Relaxed structures from a DFT study of Ta(NtBu)(NEt2)3 adsorbed on Ru(0001), with a quarter layer of O in hcp hollows (2×2)

They can include metastable forms and reference structures, such as a clean host or a free molecule. Learned potentials proposed many of the starting structures, and made any amorphous part.

A slab (C16H39N4O7Ru112Ta), relaxed in rev-vdW-DF2 with the first 56 atoms held:
179
Lattice="14.3468 0 0 -7.1734 12.4247 0 0 0 31.1643" pbc="T T F"
Ru 4.099 0.592 5.027
Ru 11.272 0.592 5.027
Ru -0.513 1.479 5.027
Ru 6.661 1.479 5.027
Ru 2.05 2.366 5.027
Ru 9.223 2.366 5.027
Ru 4.611 3.254 5.027
Ru 11.785 3.254 5.027
Ru 0 4.142 5.027
Ru 7.174 4.142 5.027
Ru 2.562 5.029 5.027
Ru 9.735 5.029 5.027
Ru -2.05 5.916 5.027
Ru 5.124 5.916 5.027
Ru 0.513 6.804 5.027
Ru 7.686 6.804 5.027
Ru -4.099 7.692 5.027
Ru 3.074 7.692 5.027
Ru -1.537 8.579 5.027
Ru 5.637 8.579 5.027
Ru 1.024 9.466 5.027
Ru 8.198 9.466 5.027
Ru -3.587 10.354 5.027
Ru 3.587 10.354 5.027
Ru -1.024 11.241 5.027
Ru 6.148 11.241 5.027
Ru -5.636 12.129 5.027
Ru 1.537 12.129 5.027
Ru 5.636 0.296 7.164
Ru 12.809 0.296 7.164
Ru 1.024 1.183 7.164
Ru 8.198 1.183 7.164
Ru 3.587 2.071 7.164
Ru 10.76 2.071 7.164
Ru -1.024 2.959 7.164
Ru 6.148 2.959 7.164
Ru 1.537 3.845 7.164
Ru 8.711 3.845 7.164
Ru 4.099 4.733 7.164
Ru 11.272 4.733 7.164
Ru -0.513 5.621 7.164
Ru 6.661 5.621 7.164
Ru 2.05 6.508 7.164
Ru 9.223 6.508 7.164
Ru -2.562 7.396 7.164
Ru 4.611 7.396 7.164
Ru 0 8.283 7.164
Ru 7.174 8.283 7.164
Ru -4.611 9.17 7.164
Ru 2.561 9.17 7.164
Ru -2.05 10.058 7.164
Ru 5.124 10.058 7.164
Ru 0.513 10.946 7.164
Ru 7.686 10.946 7.164
Ru -4.099 11.833 7.164
Ru 3.074 11.833 7.164
Ru 4.096 0.589 9.271
Ru 11.295 0.607 9.333
Ru -0.546 1.479 9.322
Ru 6.669 1.451 9.321
Ru 2.068 2.387 9.316
Ru 9.225 2.361 9.269
Ru 11.793 3.224 9.327
Ru 4.584 3.258 9.321
Ru -0.001 4.139 9.268
Ru 7.191 4.159 9.32
Ru 2.568 5.003 9.32
Ru 9.708 5.033 9.323
Ru -2.034 5.937 9.321
Ru 5.126 5.916 9.267
Ru 0.483 6.81 9.322
Ru 7.696 6.775 9.318
Ru -4.101 7.689 9.27
Ru 3.089 7.711 9.324
Ru -1.531 8.552 9.322
Ru 5.606 8.589 9.317
Ru 1.024 9.465 9.27
Ru 8.217 9.485 9.314
Ru 3.598 10.329 9.33
Ru -3.612 10.356 9.324
Ru 6.149 11.239 9.277
Ru -1.007 11.261 9.323
Ru -5.628 12.098 9.315
Ru 1.51 12.131 9.324
Ru 1.019 1.19 11.341
Ru 6.146 2.957 11.331
Ru 11.271 4.732 11.334
Ru 2.045 6.507 11.332
Ru 7.155 8.273 11.347
Ru -2.052 10.056 11.335
Ru 5.73 0.279 11.431
Ru 8.131 1.125 11.417
Ru 10.859 2.059 11.428
Ru 3.566 2.159 11.422
Ru -1.09 2.893 11.425
Ru 1.629 3.838 11.421
Ru 8.682 3.931 11.427
Ru 4.039 4.665 11.423
Ru 6.753 5.588 11.418
Ru -0.548 5.712 11.424
Ru 9.176 6.441 11.421
Ru -2.475 7.382 11.435
Ru 4.571 7.475 11.416
Ru -0.057 8.219 11.43
Ru 2.654 9.148 11.425
Ru -4.64 9.252 11.422
Ru 5.08 10.005 11.442
Ru 7.761 10.923 11.421
Ru 0.473 11.022 11.424
Ru -4.151 11.765 11.429
Ru 3.074 11.832 11.36
Ru 12.797 0.349 11.455
O 4.106 0.602 12.57
O 9.224 2.364 12.559
O -0.005 4.154 12.552
O 5.128 5.905 12.559
O -4.107 7.699 12.581
O 1.035 9.467 12.572
O 6.206 11.202 12.738
H 0.848 1.265 13.199
H 6.693 8.052 13.206
H 3.184 12.355 13.358
H -4.711 11.35 13.762
H 8.018 8.879 14.099
H 8.27 6.496 14.318
H 4.219 7.07 14.323
C 7.099 8.303 14.3
H 3.471 8.686 14.339
H 2.669 10.873 14.282
C 2.675 11.97 14.288
H 1.643 12.35 14.296
C 1.048 1.201 14.394
H 2.09 1.55 14.457
H 11.021 2.055 14.574
H 0.233 3.197 14.582
H -0.961 1.887 14.821
C -5.085 11.476 14.811
N -6.283 12.303 14.812
H 6.607 6.255 14.895
C 7.458 6.95 14.904
C 0.077 2.196 15
C 3.917 7.903 14.972
N 6.15 9.108 14.985
H -5.365 10.451 15.128
Ta 6.38 11.144 15.164
H 3.662 0.477 15.323
N 4.869 12.093 15.294
C 10.679 0.093 15.465
C 10.607 1.628 15.5
H 9.566 1.972 15.595
H 3.139 7.533 15.659
H -3.132 11.213 15.691
C -3.939 11.961 15.697
C 5.093 8.457 15.77
H 7.806 7.074 15.942
H 0.241 2.23 16.089
H 11.188 2.015 16.351
H 5.532 7.653 16.388
H 4.722 9.213 16.481
H -4.279 12.108 16.732
H 7.969 9.301 16.823
H 2.985 10.835 16.757
C 2.913 11.933 16.763
H 1.853 12.213 16.859
N 6.78 10.99 17.136
H 12.841 0.238 17.649
C 7.728 9.995 17.643
H 3.453 12.314 17.641
H 0.935 0.843 17.935
H -5.661 10.474 17.929
C 6.368 11.976 18.139
H 6.243 8.71 18.592
C 0.351 0.361 18.733
C 7.21 9.176 18.83
H 5.812 11.481 18.959
H 7.929 8.379 19.073
H -6.139 12.167 19.332
H -0.046 1.147 19.393
H 7.081 9.792 19.731

A slab (C16H39N4O7Ru112Ta), relaxed in vdW-DF2 with the first 56 atoms held:
179
Lattice="14.7878 0 0 -7.3939 12.8066 0 0 0 32.1222" pbc="T T F"
Ru 4.225 0.61 5.181
Ru 11.619 0.61 5.181
Ru -0.529 1.524 5.181
Ru 6.866 1.524 5.181
Ru 2.113 2.439 5.181
Ru 9.506 2.439 5.181
Ru 4.753 3.354 5.181
Ru 12.147 3.354 5.181
Ru 0 4.269 5.181
Ru 7.394 4.269 5.181
Ru 2.64 5.184 5.181
Ru 10.035 5.184 5.181
Ru -2.113 6.098 5.181
Ru 5.282 6.098 5.181
Ru 0.528 7.013 5.181
Ru 7.922 7.013 5.181
Ru -4.225 7.928 5.181
Ru 3.169 7.928 5.181
Ru -1.584 8.843 5.181
Ru 5.81 8.843 5.181
Ru 1.056 9.757 5.181
Ru 8.45 9.757 5.181
Ru -3.697 10.672 5.181
Ru 3.697 10.672 5.181
Ru -1.056 11.587 5.181
Ru 6.337 11.587 5.181
Ru -5.809 12.502 5.181
Ru 1.584 12.502 5.181
Ru 5.809 0.305 7.384
Ru 13.203 0.305 7.384
Ru 1.056 1.22 7.384
Ru 8.45 1.22 7.384
Ru 3.697 2.135 7.384
Ru 11.09 2.135 7.384
Ru -1.056 3.05 7.384
Ru 6.337 3.05 7.384
Ru 1.584 3.963 7.384
Ru 8.979 3.963 7.384
Ru 4.225 4.878 7.384
Ru 11.619 4.878 7.384
Ru -0.528 5.793 7.384
Ru 6.866 5.793 7.384
Ru 2.113 6.708 7.384
Ru 9.506 6.708 7.384
Ru -2.641 7.623 7.384
Ru 4.753 7.623 7.384
Ru 0 8.537 7.384
Ru 7.394 8.537 7.384
Ru -4.753 9.452 7.384
Ru 2.64 9.452 7.384
Ru -2.113 10.367 7.384
Ru 5.282 10.367 7.384
Ru 0.528 11.282 7.384
Ru 7.922 11.282 7.384
Ru -4.225 12.197 7.384
Ru 3.169 12.197 7.384
Ru 4.223 0.609 9.546
Ru 9.505 2.437 9.547
Ru -0.001 4.267 9.546
Ru 5.281 6.097 9.546
Ru -4.227 7.925 9.546
Ru 1.054 9.756 9.547
Ru 6.336 11.585 9.543
Ru 11.639 0.633 9.616
Ru -0.563 1.531 9.617
Ru 6.876 1.49 9.614
Ru 2.131 2.461 9.616
Ru 12.157 3.321 9.613
Ru 4.718 3.359 9.614
Ru 7.414 4.293 9.614
Ru 2.648 5.149 9.613
Ru 9.999 5.189 9.614
Ru -2.093 6.124 9.614
Ru 0.493 7.02 9.614
Ru 7.93 6.98 9.618
Ru 3.187 7.951 9.611
Ru -1.575 8.809 9.613
Ru 5.776 8.848 9.613
Ru 8.469 9.779 9.616
Ru 3.705 10.639 9.614
Ru -3.73 10.676 9.613
Ru -1.035 11.612 9.615
Ru -5.802 12.468 9.613
Ru 1.55 12.507 9.618
Ru 1.049 1.214 11.698
Ru 6.336 3.047 11.674
Ru 11.617 4.879 11.674
Ru 2.109 6.706 11.673
Ru 7.384 8.536 11.698
Ru -2.113 10.365 11.674
Ru 3.167 12.195 11.684
Ru 5.915 0.284 11.792
Ru 13.166 0.401 11.779
Ru 8.378 1.143 11.786
Ru 11.195 2.118 11.784
Ru 3.669 2.234 11.781
Ru -1.131 2.977 11.779
Ru 1.69 3.95 11.784
Ru 8.943 4.061 11.789
Ru 4.155 4.798 11.785
Ru 6.972 5.764 11.785
Ru -0.566 5.894 11.787
Ru 9.443 6.627 11.782
Ru -2.536 7.603 11.792
Ru 4.71 7.715 11.771
Ru -0.069 8.46 11.789
Ru 2.743 9.429 11.782
Ru -4.782 9.549 11.778
Ru 5.21 10.29 11.775
Ru 8.028 11.257 11.775
Ru 0.489 11.379 11.788
Ru -4.285 12.113 11.774
O 4.221 0.611 12.92
O 9.505 2.435 12.916
O -0.002 4.271 12.911
O 5.286 6.092 12.911
O -4.231 7.932 12.923
O 1.062 9.758 12.917
O 6.342 11.582 12.918
H 0.817 1.007 13.862
H 7.104 8.63 14.035
H 3.749 12.27 14.234
H -4.491 11.74 14.705
H 2.316 1.308 14.75
H 12.002 1.854 14.843
H 8.461 9.449 14.795
C 1.263 1.066 14.908
H 8.845 7.066 14.936
H 4.93 7.567 14.857
H 4.151 9.159 14.86
C 7.594 8.83 15.039
H 0.66 3.145 15.06
H 2.241 12.618 15.116
C 3.259 12.229 15.217
C 4.515 8.349 15.496
H 3.205 11.181 15.52
C 0.571 2.224 15.64
C 8.081 7.477 15.599
N -6.253 12.57 15.557
H 10.472 2.134 15.685
H 7.271 6.749 15.674
C -4.954 11.85 15.695
C 11.488 1.748 15.802
H -0.486 2.011 15.795
N 6.706 9.597 15.907
H 3.66 7.922 16.029
H -5.153 10.826 16.04
C 11.467 0.26 16.242
H 3.721 0.704 16.323
N 5.439 12.559 16.328
Ta 6.962 11.581 16.434
H 12.015 2.357 16.541
C 5.552 8.871 16.505
H 1.041 2.371 16.617
H 8.522 7.613 16.591
H -3.049 11.913 16.734
C -3.959 12.515 16.667
H 5.919 8.035 17.115
H 5.061 9.56 17.199
C 10.781 0.145 17.632
H 9.745 0.491 17.576
H -4.395 12.606 17.665
H 3.388 11.914 17.976
H -5.759 10.241 18.07
H 11.307 0.756 18.369
N 7.347 11.479 18.428
H 0.133 1.453 18.794
C 8.419 10.571 18.917
H 7.277 8.715 18.966
H 5.748 12.576 19.235
C 6.778 12.339 19.496
C 7.883 9.318 19.643
H -5.691 11.123 19.582
C 0.172 0.843 19.7
H 1.222 0.647 19.934
H 8.714 8.706 20.004
H 6.75 11.78 20.439
H -0.255 1.421 20.524
H 7.267 9.589 20.503
